Relaxed crystal structures

K2V3O8 (P4bm), relaxed in r2SCAN+rVV10:
{"group": "P4bm", "cell": {"a": 8.844, "c": 5.134}, "sites": [["K", "4c", 0.3314, 0.8314, 0], ["V", "2a", 0, 0, 0.5353], ["V", "4c", 0.1343, 0.6343, 0.5271], ["O", "2b", 0, 0.5, 0.6524], ["O", "4c", 0.1301, 0.6301, 0.2091], ["O", "8d", 0.3089, 0.5867, 0.6442], ["O", "2a", 0, 0, 0.2236]]}

KTiNbO5 (Pnma), relaxed in r2SCAN+rVV10:
{"group": "Pnma", "cell": {"a": 6.402, "b": 3.782, "c": 18.265}, "sites": [["K", "4c", 0.2122, 0.75, 0.1927], ["Ti", "4c", 0.3184, 0.25, 0.0337], ["Nb", "4c", 0.7706, 0.25, 0.1118], ["O", "4c", 0.8445, 0.25, 0.2056], ["O", "4c", 0.0651, 0.25, 0.073], ["O", "4c", 0.6443, 0.25, 0.9901], ["O", "4c", 0.4646, 0.25, 0.1217], ["O", "4c", 0.2373, 0.25, 0.9196]]}

KTiNbO5 (Pnma), relaxed in r2SCAN:
{"group": "Pnma", "cell": {"a": 6.43, "b": 3.786, "c": 18.468}, "sites": [["K", "4c", 0.2168, 0.75, 0.1929], ["Ti", "4c", 0.3195, 0.25, 0.034], ["Nb", "4c", 0.7726, 0.25, 0.1105], ["O", "4c", 0.8432, 0.25, 0.2036], ["O", "4c", 0.0674, 0.25, 0.0733], ["O", "4c", 0.6443, 0.25, 0.9901], ["O", "4c", 0.4668, 0.25, 0.1205], ["O", "4c", 0.236, 0.25, 0.9206]]}

K2Co(CO3)2 (P-1), relaxed in r2SCAN+rVV10:
{"group": "P-1", "cell": {"a": 5.115, "b": 5.157, "c": 6.248, "alpha": 111.56, "beta": 91.53, "gamma": 119.63}, "sites": [["K", "2i", 0.2101, 0.4155, 0.631], ["Co", "1a", 0, 0, 0], ["C", "2i", 0.406, 0.8238, 0.2148], ["O", "2i", 0.2594, 0.5334, 0.2067], ["O", "2i", 0.2672, 0.982, 0.236], ["O", "2i", 0.3021, 0.0259, 0.78]]}

KSi2O4Cl (R-3m), relaxed in r2SCAN+rVV10:
{"group": "R-3m", "cell": {"a": 5.268, "c": 39.911}, "sites": [["K", "6c", 0, 0, 0.127], ["Cl", "6c", 0, 0, 0.2036], ["Si", "6c", 0, 0, 0.2923], ["Si", "6c", 0, 0, 0.3731], ["O", "6c", 0, 0, 0.3329], ["O", "18h", 0.4991, 0.5009, 0.0537]]}

KSi2O4Cl (R-3m), relaxed in r2SCAN+rVV10:
{"group": "R-3m", "cell": {"a": 5.251, "c": 39.225}, "sites": [["Cl", "6c", 0, 0, 0.1261], ["K", "6c", 0, 0, 0.2042], ["Si", "6c", 0, 0, 0.2928], ["Si", "6c", 0, 0, 0.375], ["O", "6c", 0, 0, 0.3338], ["O", "18h", 0.5008, 0.4992, 0.0549]]}

KSi2O4Cl (C2/m), relaxed in r2SCAN+rVV10:
{"group": "C2/m", "cell": {"a": 9.128, "b": 5.266, "c": 26.675, "beta": 93.05}, "sites": [["K", "4i", 0.1392, 0, 0.3249], ["K", "4i", 0.8244, 0, 0.4424], ["Cl", "4i", 0.8064, 0, 0.3272], ["Cl", "4i", 0.1574, 0, 0.4409], ["Si", "4i", 0.4311, 0, 0.0714], ["Si", "4i", 0.7643, 0, 0.0721], ["Si", "4i", 0.4499, 0, 0.1922], ["Si", "4i", 0.783, 0, 0.1933], ["O", "4i", 0.5948, 0, 0.0515], ["O", "8j", 0.3445, 0.2505, 0.0519], ["O", "4i", 0.4413, 0, 0.1319], ["O", "4i", 0.7728, 0, 0.1326], ["O", "4i", 0.6189, 0, 0.2128], ["O", "8j", 0.3698, 0.249, 0.2125]]}

KSi2O4Br (C2/m), relaxed in r2SCAN+rVV10:
{"group": "C2/m", "cell": {"a": 9.171, "b": 5.29, "c": 27.531, "beta": 92.91}, "sites": [["K", "4i", 0.1392, 0, 0.32], ["K", "4i", 0.8245, 0, 0.4412], ["Br", "4i", 0.8064, 0, 0.3229], ["Br", "4i", 0.1574, 0, 0.4393], ["Si", "4i", 0.4307, 0, 0.0689], ["Si", "4i", 0.7637, 0, 0.0694], ["Si", "4i", 0.4485, 0, 0.1859], ["Si", "4i", 0.7815, 0, 0.1868], ["O", "4i", 0.5945, 0, 0.0497], ["O", "8j", 0.3442, 0.2504, 0.0502], ["O", "4i", 0.4405, 0, 0.1275], ["O", "4i", 0.7717, 0, 0.1281], ["O", "4i", 0.6174, 0, 0.2056], ["O", "8j", 0.3681, 0.2492, 0.2053]]}

KSi2O4Br (R-3m), relaxed in r2SCAN+rVV10:
{"group": "R-3m", "cell": {"a": 5.278, "c": 40.012}, "sites": [["Br", "6c", 0, 0, 0.1238], ["K", "6c", 0, 0, 0.2051], ["Si", "6c", 0, 0, 0.2936], ["Si", "6c", 0, 0, 0.3741], ["O", "6c", 0, 0, 0.3338], ["O", "18h", 0.5008, 0.4992, 0.0536]]}

KSi2O4I (P21/m), relaxed in r2SCAN+rVV10:
{"group": "P2_1/m", "cell": {"a": 9.17, "b": 5.228, "c": 14.431, "beta": 80.48}, "sites": [["K", "2e", 0.4045, 0.75, 0.3877], ["K", "2e", 0.9121, 0.75, 0.3694], ["I", "2e", 0.6593, 0.25, 0.3655], ["I", "2e", 0.1563, 0.25, 0.3887], ["Si", "2e", 0.0526, 0.25, 0.1143], ["Si", "2e", 0.3882, 0.25, 0.1142], ["Si", "2e", 0.5535, 0.75, 0.1121], ["Si", "2e", 0.8882, 0.75, 0.1119], ["O", "2e", 0.0747, 0.25, 0.0009], ["O", "2e", 0.4236, 0.25, 0.0008], ["O", "2e", 0.212, 0.25, 0.146], ["O", "2e", 0.7122, 0.75, 0.1462], ["O", "4f", -0.0392, -0.0022, 0.1532], ["O", "4f", 0.4599, -0.0018, 0.1529]]}

KTiVO5 (Pmn21), relaxed in r2SCAN+rVV10:
{"group": "Pmn2_1", "cell": {"a": 3.691, "b": 5.324, "c": 11.3}, "sites": [["K", "2a", 0, 0.1137, 0.75], ["Ti", "2a", 0, 0.3931, 0.4015], ["V", "2a", 0, 0.3964, 0.0935], ["O", "2a", 0, 0.5119, 0.2383], ["O", "2a", 0, 0.5129, 0.572], ["O", "2a", 0, 0.4968, 0.9287], ["O", "2a", 0, 0.0818, 0.3912], ["O", "2a", 0, 0.0977, 0.1028]]}

KTiVO5 (P21/c), relaxed in r2SCAN+rVV10:
{"group": "P2_1/c", "cell": {"a": 5.28, "b": 11.387, "c": 7.35, "beta": 90.17}, "sites": [["K", "4e", 0.8849, 0.2493, 0.3749], ["Ti", "4e", 0.3883, 0.4035, 0.125], ["V", "4e", 0.3996, 0.4034, 0.626], ["O", "4e", 0.5073, 0.242, 0.1232], ["O", "4e", 0.5035, 0.5724, 0.1315], ["O", "4e", 0.5025, 0.571, 0.6188], ["O", "4e", 0.0756, 0.3916, 0.1266], ["O", "4e", 0.0973, 0.3973, 0.6241]]}

KSiClO3 (R3m), relaxed in r2SCAN+rVV10:
{"group": "R3m", "cell": {"a": 5.296, "c": 58.595}, "sites": [["K", "3a", 0, 0, 0.7526], ["K", "3a", 0, 0, 0.1375], ["K", "3a", 0, 0, 0.8577], ["K", "3a", 0, 0, 0.242], ["Cl", "3a", 0, 0, 0.085], ["Cl", "3a", 0, 0, 0.8053], ["Cl", "3a", 0, 0, 0.1904], ["Cl", "3a", 0, 0, 0.9155], ["O", "3a", 0, 0, 0.9399], ["O", "9b", 0.8514, 0.1486, 0.9068], ["Si", "3a", 0, 0, 0.306], ["Si", "3a", 0, 0, 0.361], ["Si", "3a", 0, 0, 0.6386], ["Si", "3a", 0, 0, 0.6936], ["O", "3a", 0, 0, 0.3335], ["O", "3a", 0, 0, 0.6662], ["O", "9b", 0.5008, 0.4992, 0.0365], ["O", "9b", 0.4993, 0.5007, 0.9634]]}

KTiVO5 (P21/c), relaxed in r2SCAN+rVV10:
{"group": "P2_1/c", "cell": {"a": 7.434, "b": 10.972, "c": 12.829, "beta": 125.36}, "sites": [["K", "4e", 0.0638, 0.168, 0.4447], ["K", "4e", 0.4206, 0.6777, 0.0517], ["Ti", "4e", 0.1394, 0.1057, 0.7641], ["Ti", "4e", 0.4843, 0.5988, 0.3584], ["V", "4e", 0.0304, 0.0974, 0.1544], ["V", "4e", 0.376, 0.602, 0.7485], ["O", "4e", 0.0181, 0.58, 0.8939], ["O", "4e", 0.1102, 0.6465, 0.4909], ["O", "4e", 0.0848, 0.5764, 0.6985], ["O", "4e", 0.1361, 0.2163, 0.2624], ["O", "4e", 0.1976, 0.5663, 0.3268], ["O", "4e", 0.3034, 0.0677, 0.1808], ["O", "4e", 0.3664, 0.7373, 0.2449], ["O", "4e", 0.3594, 0.1472, -0.0119], ["O", "4e", 0.4412, 0.0803, 0.8051], ["O", "4e", 0.473, 0.0719, 0.601]]}

K2Co(CO3)2 (C2/m), relaxed in PBEsol:
{"group": "C2/m", "cell": {"a": 8.844, "b": 5.167, "c": 6.583, "beta": 119.97}, "sites": [["K", "4i", 0.215, 0, 0.6325], ["Co", "2a", 0, 0, 0], ["C", "4i", 0.3947, 0, 0.2115], ["O", "4i", 0.2542, 0, 0.2307], ["O", "8j", 0.0346, 0.2821, 0.788]]}

KSi2O4Cl (R-3m), relaxed in r2SCAN:
{"group": "R-3m", "cell": {"a": 5.273, "c": 41.43}, "sites": [["K", "6c", 0, 0, 0.1291], ["Cl", "6c", 0, 0, 0.2036], ["Si", "6c", 0, 0, 0.294], ["Si", "6c", 0, 0, 0.3719], ["O", "6c", 0, 0, 0.333], ["O", "18h", 0.4994, 0.5006, 0.0517]]}

K2Co(CO3)2 (I-42d), relaxed in r2SCAN+rVV10:
{"group": "I-42d", "cell": {"a": 9.84, "c": 6.267}, "sites": [["K", "8d", 0.5046, 0.25, 0.125], ["Co", "4a", 0, 0, 0], ["C", "8d", 1.1145, 0.25, 0.125], ["O", "8d", 0.2406, 0.25, 0.125], ["O", "16e", 1.0442, 0.1456, 0.198]]}

K2Co(CO3)2 (C2/m), relaxed in r2SCAN+rVV10:
{"group": "C2/m", "cell": {"a": 8.972, "b": 5.115, "c": 6.253, "beta": 116.04}, "sites": [["K", "4i", 0.2076, 0, 0.6308], ["Co", "2a", 0, 0, 0], ["C", "4i", 0.4121, 0, 0.2151], ["O", "4i", 0.2671, 0, 0.2071], ["O", "8j", 0.0109, 0.2823, 0.7717]]}

K2Co(CO3)2 (P21), relaxed in r2SCAN+rVV10:
{"group": "P2_1", "cell": {"a": 5.135, "b": 11.661, "c": 5.144, "beta": 119.53}, "sites": [["K", "2a", 0.0188, 0, 0.0582], ["K", "2a", 0.335, 0.1572, 0.6943], ["Co", "2a", 0.3428, 0.8403, 0.6837], ["C", "2a", 0.0002, 0.2429, 0.024], ["C", "2a", 0.315, 0.4455, 0.6099], ["O", "2a", 0.027, 0.4544, 0.4631], ["O", "2a", 0.1388, 0.758, 0.2586], ["O", "2a", 0.1474, 0.7272, 0.8336], ["O", "2a", 0.2871, 0.2306, 0.1716], ["O", "2a", 0.4565, 0.4323, 0.8939], ["O", "2a", 0.4609, 0.4571, 0.4643]]}
